Relaxed point defects in Zr3GeN (Cmcm)

Each is one defect in a periodic cell, named by the atoms that it adds and removes. Nearby atoms may have rearranged, and its site needn't be the most stable one. Unless it was free, the lattice is the bulk crystal's, which may come from another functional.

One interstitial He atom (Ge10HeN10Zr30), relaxed in r2SCAN with the lattice free:
51
Lattice="0 0.0036 8.6556 8.7328 -5.6194 -0.0023 17.4656 0 0" pbc="T T T"
N 15.708 -5.595 0.002
N 22.729 -5.595 0.002
Zr 19.218 -1.473 0.466
Zr 5.229 -1.44 0.462
Zr 8.647 -1.406 0.488
Zr 12.324 -1.406 0.488
Zr 15.742 -1.44 0.462
Zr 19.218 -4.967 2.148
Zr 8.753 -4.941 2.158
Zr 12.218 -4.941 2.158
Zr 15.708 -4.941 2.171
Zr 22.728 -4.941 2.171
Ge 6.98 -2.833 2.177
Ge 13.991 -2.833 2.177
Ge 17.471 -2.843 2.168
Ge 20.965 -2.843 2.168
Ge 10.485 -2.837 2.289
Zr 5.235 -1.438 3.873
Zr 8.718 -1.425 3.869
Zr 12.253 -1.425 3.869
Zr 15.736 -1.438 3.873
Zr 19.218 -1.443 3.866
N 8.745 -5.602 4.319
N 12.226 -5.602 4.319
N 15.713 -5.593 4.326
N 19.218 -5.578 4.309
N 22.723 -5.593 4.326
Zr 7.006 -4.14 4.784
Zr 10.485 -4.14 4.81
Zr 13.965 -4.14 4.784
Zr 17.457 -4.13 4.771
Zr 20.979 -4.13 4.771
Zr 10.485 -0.559 6.441
Ge 5.253 -2.763 6.491
Ge 15.717 -2.763 6.491
Ge 19.218 -2.777 6.482
Ge 8.72 -2.725 6.454
Ge 12.251 -2.725 6.454
Zr 3.497 -0.662 6.48
Zr 17.473 -0.662 6.48
Zr 6.977 -0.618 6.489
Zr 13.994 -0.618 6.489
Zr 10.485 -4.254 8.133
Zr 7.018 -4.137 8.198
Zr 13.953 -4.137 8.198
Zr 17.462 -4.135 8.201
Zr 20.974 -4.135 8.201
He 10.485 -2.279 8.453
N 19.218 -5.613 8.631
N 3.496 -0.005 8.649
N 17.475 -0.005 8.649
